Relaxed crystal structures

K2Ca2NF3 (R-3m), relaxed in r2SCAN:
{"group": "R-3m", "cell": {"a": 3.576, "c": 36.33}, "sites": [["K", "6c", 0, 0, 0.1224], ["Ca", "6c", 0, 0, 0.3674], ["N", "3a", 0, 0, 0], ["F", "6c", 0, 0, 0.2552], ["F", "3b", 0, 0, 0.5]]}

Ca3CrN4 (P-421c), relaxed in r2SCAN:
{"group": "P-42_1c", "cell": {"a": 5.87, "c": 6.337}, "sites": [["Ca", "4d", 0, 0.5, 0.3687], ["Ca", "2a", 0, 0, 0], ["Cr", "2b", 0, 0, 0.5], ["N", "8e", 0.2963, 0.361, 0.1522]]}

Na2Ca2NF3 (R-3m), relaxed in r2SCAN:
{"group": "R-3m", "cell": {"a": 3.444, "c": 32.504}, "sites": [["Na", "6c", 0, 0, 0.1277], ["Ca", "6c", 0, 0, 0.3723], ["N", "3a", 0, 0, 0], ["F", "6c", 0, 0, 0.2443], ["F", "3b", 0, 0, 0.5]]}

Ca2C2NCl (P21/m), relaxed in r2SCAN:
{"group": "P2_1/m", "cell": {"a": 7.61, "b": 4.024, "c": 6.546, "beta": 89.32}, "sites": [["Ca", "2e", 0.1094, 0.25, 0.8055], ["Ca", "2e", 0.5878, 0.25, 0.6942], ["C", "2e", 0.0959, 0.25, 0.2104], ["C", "2e", 0.2013, 0.25, 0.3628], ["N", "2e", 0.3187, 0.25, 0.5011], ["Cl", "2e", 0.6354, 0.25, 0.1193]]}

Na2Ca2NCl3 (P-3m1), relaxed in r2SCAN:
{"group": "P-3m1", "cell": {"a": 3.725, "c": 13.386}, "sites": [["N", "1a", 0, 0, 0], ["Ca", "2d", "1/3", "2/3", 0.0903], ["Cl", "2d", "1/3", "2/3", 0.7553], ["Na", "2d", "1/3", "2/3", 0.3732], ["Cl", "1b", 0, 0, 0.5]]}

Na2Ca2NCl3 (R-3m), relaxed in r2SCAN:
{"group": "R-3m", "cell": {"a": 3.738, "c": 79.615}, "sites": [["Na", "6c", 0, 0, 0.1879], ["Na", "6c", 0, 0, 0.4362], ["Ca", "6c", 0, 0, 0.0559], ["Ca", "6c", 0, 0, 0.3077], ["N", "6c", 0, 0, 0.3741], ["Cl", "3a", 0, 0, 0], ["Cl", "6c", 0, 0, 0.1241], ["Cl", "6c", 0, 0, 0.2517], ["Cl", "3b", 0, 0, 0.5]]}
